Relaxed point defects in ZnSe2O5 (Pbcn)

Each is one defect in a periodic cell, named by the atoms that it adds and removes. Nearby atoms may have rearranged, and its site needn't be the most stable one. Unless it was free, the lattice is the bulk crystal's, which may come from another functional.

As in place of one Se atom (AsO80Se31Zn16, charge -1), loosely relaxed in r2SCAN+rVV10:
128
Lattice="6.7647 -10.3926 0 6.7647 10.3926 0 6.7647 0 12.0037" pbc="T T T"
Se 5.903 3.602 0.13
Se 5.912 -6.779 0.216
Se 4.261 -1.62 0.157
Se 11.027 -1.604 0.154
O 4.413 -5.917 0.271
O 5.688 -0.693 0.255
O 12.453 -0.676 0.259
O 4.465 4.514 0.25
O 4.723 -3.039 0.92
O 11.478 -3.024 0.924
O 5.464 2.168 0.863
O 12.226 2.183 1.02
O 6.764 -5.901 1.451
Zn 10.142 -4.596 1.496
O 3.383 -0.728 1.502
O 10.15 -0.718 1.503
Zn 6.764 0.614 1.492
Zn 13.546 0.64 1.516
O 6.773 4.476 1.499
Zn 10.163 5.782 1.49
O 8.827 -3.034 2.076
O 8.098 2.164 2.068
O 8.836 7.341 2.072
O 8.152 -8.262 2.166
O 9.087 -5.866 2.735
O 7.841 -0.702 2.734
O 14.578 -0.736 2.722
O 9.072 4.5 2.746
Se 9.271 -1.615 2.85
Se 7.642 3.576 2.847
Se 9.26 8.768 2.848
Se 7.74 -6.876 3.013
Se 11.036 1.626 3.132
Se 5.891 -3.608 3.158
Se 12.655 -3.566 3.162
O 5.722 0.682 3.247
Se 4.265 1.589 3.175
O 11.231 -4.498 3.256
O 12.444 0.68 3.261
O 11.22 5.876 3.265
O 5.44 -2.181 3.916
O 12.208 -2.154 3.945
O 11.471 3.027 3.94
O 4.741 2.999 3.98
O 3.373 0.692 4.413
Zn 10.172 -5.81 4.496
O 6.761 -4.49 4.519
Zn 6.751 -0.605 4.492
Zn 13.558 -0.556 4.534
O 10.131 0.716 4.485
Zn 10.139 4.58 4.506
O 6.765 5.917 4.5
O 8.744 -7.304 4.817
O 8.082 -2.164 5.075
O 14.862 -2.166 5.086
O 8.815 3.023 5.077
O 7.837 0.681 5.74
O 14.535 0.727 5.718
O 9.067 5.88 5.746
As 9.239 -8.717 5.779
O 9.078 -4.494 5.751
Se 14.406 -3.584 5.848
Se 9.276 1.595 5.831
Se 7.642 -3.584 5.851
Se 5.883 3.569 6.149
Se 11.012 -1.634 6.154
Se 12.644 3.576 6.175
Se 11.014 8.786 6.15
O 11.214 -5.908 6.272
O 5.689 -0.7 6.262
O 12.432 -0.72 6.281
O 11.214 4.505 6.264
O 11.453 -3.057 6.927
O 5.475 2.152 6.934
O 11.464 7.357 6.906
O 12.175 2.169 6.958
O 13.542 -5.92 7.504
Zn 10.132 -4.607 7.512
O 10.12 -0.738 7.502
O 16.913 -0.729 7.51
Zn 6.785 0.598 7.504
Zn 13.562 0.616 7.472
O 13.517 4.479 7.51
Zn 10.146 5.798 7.502
O 8.804 -3.039 8.106
O 15.583 -3.045 8.084
O 8.108 2.16 8.092
O 14.825 2.173 8.155
O 14.595 -0.706 8.736
O 9.078 4.503 8.749
O 9.058 -5.869 8.767
Se 16.028 -1.62 8.847
O 7.834 -0.691 8.759
Se 7.643 3.581 8.848
Se 9.265 -1.615 8.858
Se 14.39 3.603 8.889
Se 11.014 -8.782 9.097
Se 11.028 1.605 9.149
Se 12.649 -3.583 9.151
O 5.688 0.698 9.248
O 12.453 0.678 9.245
Se 12.645 6.827 9.153
O 11.221 -4.503 9.264
O 11.216 5.902 9.264
O 11.448 -7.355 9.843
O 12.197 -2.164 9.92
O 11.486 3.032 9.905
O 12.193 8.246 9.922
Zn 10.171 -5.821 10.508
O 13.529 -4.472 10.501
Zn 6.756 -0.576 10.508
Zn 13.525 -0.603 10.497
O 10.16 0.724 10.523
O 16.894 0.728 10.471
Zn 10.15 4.592 10.503
O 13.517 5.949 10.505
O 14.844 -2.159 11.08
O 8.084 -2.138 11.099
O 8.845 3.043 11.098
O 15.571 3.035 11.081
O 15.852 -4.483 11.73
O 14.608 0.682 11.739
O 15.835 5.908 11.732
O 7.843 0.716 11.757
Se 16.04 1.606 11.826
Se 14.408 -3.584 11.851
Se 9.287 1.621 11.865
Se 14.411 6.827 11.861

As in place of one Se atom (AsO80Se31Zn16, charge +1), loosely relaxed in r2SCAN+rVV10:
128
Lattice="6.7647 -10.3926 0 6.7647 10.3926 0 6.7647 0 12.0037" pbc="T T T"
Se 5.884 -6.809 0.113
Se 4.263 -1.611 0.156
Se 11.025 -1.603 0.164
O 4.455 -5.891 0.256
O 5.691 -0.684 0.28
O 12.465 -0.702 0.286
Se 5.84 3.504 0.262
O 4.455 4.485 0.279
O 4.704 -3.033 0.926
O 11.459 -3.022 0.947
O 12.224 2.191 0.947
O 5.313 2.137 1.122
O 6.819 -5.881 1.394
Zn 10.131 -4.574 1.485
O 3.387 -0.715 1.502
O 10.107 -0.691 1.485
Zn 6.722 0.603 1.548
Zn 13.533 0.64 1.485
Zn 10.146 5.802 1.503
O 6.718 4.452 1.556
O 8.109 -8.205 2.062
O 8.797 -3.012 2.068
O 8.027 2.147 2.135
O 8.818 7.375 2.102
O 9.076 -5.855 2.705
O 14.622 -0.647 2.74
O 9.072 4.478 2.742
Se 7.637 -6.758 2.778
Se 9.234 -1.588 2.832
O 7.782 -0.686 2.75
Se 7.63 3.579 2.904
Se 9.277 8.802 2.851
Se 12.641 -3.593 3.122
O 11.218 -4.51 3.236
Se 5.882 -3.58 3.154
O 12.419 0.698 3.234
Se 10.996 1.621 3.156
Se 4.244 1.651 3.345
O 11.229 5.865 3.255
O 5.62 0.69 3.412
O 5.42 -2.174 3.933
O 12.162 -2.172 3.87
O 4.748 3.129 3.885
O 11.444 3.016 4.012
Zn 13.454 -0.665 4.422
Zn 10.148 -5.743 4.494
O 6.773 -4.48 4.501
O 10.095 0.717 4.452
Zn 10.1 4.638 4.507
O 6.749 5.916 4.498
Zn 6.766 -0.633 4.557
O 8.691 -7.185 4.996
O 8.076 -2.153 5.082
O 14.821 -2.16 5.072
O 3.531 0.961 5.122
O 8.802 3.049 5.112
O 9.127 -4.437 5.714
O 14.403 0.651 5.698
As 8.903 -8.642 5.764
Se 7.654 -3.588 5.839
Se 14.382 -3.584 5.837
O 7.833 0.7 5.767
Se 9.26 1.617 5.848
O 9.066 5.9 5.752
Se 12.588 3.51 5.995
Se 10.932 -1.681 6.112
O 12.335 -0.722 6.151
Se 5.884 3.561 6.224
Se 11.024 8.806 6.187
O 11.187 -5.951 6.296
O 5.728 -0.734 6.331
O 11.233 4.475 6.268
O 11.488 -3.058 6.889
O 12.296 2.155 6.927
O 11.428 7.36 6.942
O 5.479 2.162 7.055
O 13.771 4.408 7.311
Zn 13.374 0.357 7.443
O 13.54 -5.905 7.519
Zn 10.211 -4.561 7.482
O 10.131 -0.766 7.479
O 16.906 -0.691 7.52
O 15.509 2.113 7.522
Zn 10.105 5.838 7.519
Zn 6.794 0.589 7.554
O 8.831 -3.067 8.097
O 15.55 -2.996 8.102
O 8.139 2.163 8.091
Se 14.637 3.449 8.466
O 9.13 -5.875 8.69
O 14.605 -0.628 8.746
O 7.848 -0.724 8.764
O 9.085 4.513 8.754
Se 9.277 -1.642 8.857
Se 16.024 -1.582 8.863
Se 7.669 3.574 8.866
Se 12.674 6.773 9.139
Se 11.084 -8.816 9.198
Se 12.656 -3.583 9.18
O 12.486 0.709 9.222
Se 11.041 1.637 9.16
O 11.249 5.841 9.23
O 11.215 -4.49 9.293
O 5.749 0.673 9.348
O 11.486 -7.369 9.942
O 12.218 -2.15 9.937
O 12.217 8.174 9.94
O 11.511 3.03 9.955
Zn 10.144 -5.814 10.52
O 13.543 -4.47 10.507
Zn 6.789 -0.661 10.539
Zn 13.53 -0.578 10.524
O 10.178 0.725 10.483
Zn 10.178 4.595 10.504
O 13.561 5.853 10.47
O 16.912 0.705 10.562
O 15.568 3.02 10.943
O 8.105 -2.214 11.079
O 14.858 -2.132 11.071
O 8.84 3.036 11.082
O 15.872 -4.461 11.714
O 7.86 0.685 11.737
Se 14.43 -3.559 11.843
O 14.545 0.753 11.752
Se 9.282 1.613 11.849
Se 15.995 1.654 11.824
O 15.83 5.842 11.764
Se 14.396 6.755 11.833

As in place of one Se atom (AsO80Se31Zn16, atomic moments summing to 0.8 μB), loosely relaxed in r2SCAN+rVV10:
128
Lattice="6.7647 -10.3926 0 6.7647 10.3926 0 6.7647 0 12.0037" pbc="T T T"
Se 11.029 -1.616 0.146
Se 5.891 -6.809 0.176
Se 4.26 -1.618 0.153
Se 5.887 3.575 0.156
O 4.445 -5.905 0.271
O 5.691 -0.697 0.261
O 12.459 -0.694 0.255
O 4.463 4.507 0.254
O 4.71 -3.041 0.916
O 11.479 -3.034 0.918
O 5.428 2.161 0.933
O 12.212 2.156 0.939
O 6.758 -5.92 1.508
Zn 10.15 -4.589 1.49
O 3.388 -0.727 1.507
O 10.149 -0.722 1.494
Zn 6.763 0.605 1.501
Zn 13.535 0.605 1.503
O 6.769 4.47 1.498
Zn 10.146 5.798 1.498
O 8.1 -8.236 2.108
O 8.825 -3.032 2.068
O 8.093 2.161 2.075
O 8.821 7.355 2.079
O 9.079 -5.876 2.726
O 7.834 -0.699 2.732
O 14.599 -0.698 2.739
O 9.075 4.5 2.742
Se 9.268 -1.612 2.841
Se 7.645 3.577 2.85
Se 9.267 8.776 2.848
Se 7.664 -6.809 2.868
Se 12.653 -3.588 3.147
Se 11.021 1.611 3.149
O 11.223 -4.506 3.248
Se 5.883 -3.582 3.152
Se 4.275 1.61 3.2
O 5.713 0.698 3.276
O 12.443 0.68 3.257
O 11.217 5.889 3.262
O 5.434 -2.162 3.919
O 12.195 -2.171 3.917
O 11.472 3.023 3.937
O 4.737 3.05 3.918
Zn 10.157 -5.789 4.5
O 6.766 -4.471 4.502
Zn 6.766 -0.606 4.503
Zn 13.502 -0.629 4.496
O 10.131 0.716 4.49
Zn 10.14 4.591 4.501
O 6.755 5.908 4.5
O 3.443 0.745 4.582
O 8.795 -7.272 5.023
O 8.084 -2.153 5.077
O 14.849 -2.178 5.072
O 8.818 3.034 5.081
O 9.086 -4.473 5.739
O 7.832 0.697 5.746
O 14.516 0.66 5.718
O 9.064 5.876 5.747
As 9.152 -8.753 5.773
Se 7.643 -3.575 5.846
Se 14.398 -3.593 5.846
Se 9.267 1.612 5.843
Se 12.638 3.571 6.132
Se 11.018 8.79 6.148
Se 10.991 -1.637 6.155
Se 5.883 3.574 6.168
O 11.219 -5.894 6.267
O 5.697 -0.704 6.27
O 12.415 -0.717 6.256
O 11.223 4.508 6.258
O 11.459 -3.049 6.933
O 5.425 2.158 6.944
O 12.193 2.169 6.933
O 11.448 7.366 6.924
O 13.519 -5.923 7.518
Zn 10.15 -4.591 7.501
O 10.132 -0.738 7.505
O 16.891 -0.703 7.486
Zn 6.766 0.601 7.504
Zn 13.507 0.571 7.477
O 13.555 4.465 7.478
Zn 10.137 5.802 7.502
O 14.917 2.152 7.952
O 8.808 -3.042 8.1
O 15.575 -3.027 8.073
O 8.092 2.161 8.085
O 9.083 -5.898 8.725
O 14.594 -0.688 8.741
O 9.071 4.504 8.748
Se 16.026 -1.606 8.841
O 7.834 -0.694 8.753
Se 14.438 3.55 8.783
Se 9.261 -1.621 8.865
Se 7.644 3.578 8.86
Se 11.028 -8.782 9.146
Se 12.651 6.807 9.143
Se 12.64 -3.582 9.161
Se 11.03 1.619 9.155
O 11.207 -4.5 9.276
O 5.689 0.685 9.261
O 12.474 0.713 9.256
O 11.219 5.887 9.253
O 11.474 -7.363 9.916
O 12.196 -2.157 9.926
O 11.473 3.042 9.917
O 12.207 8.219 9.928
Zn 10.148 -5.811 10.509
O 13.52 -4.47 10.509
Zn 6.765 -0.605 10.507
Zn 13.526 -0.602 10.504
O 10.163 0.724 10.512
O 16.907 0.715 10.5
Zn 10.15 4.595 10.503
O 13.541 5.904 10.478
O 15.586 3.023 11.048
O 8.091 -2.171 11.079
O 14.855 -2.16 11.076
O 8.83 3.033 11.091
O 15.841 -4.497 11.736
O 7.848 0.692 11.749
O 14.596 0.697 11.74
O 15.838 5.883 11.74
Se 16.034 1.612 11.838
Se 14.403 6.797 11.839
Se 14.409 -3.578 11.852
Se 9.28 1.613 11.858
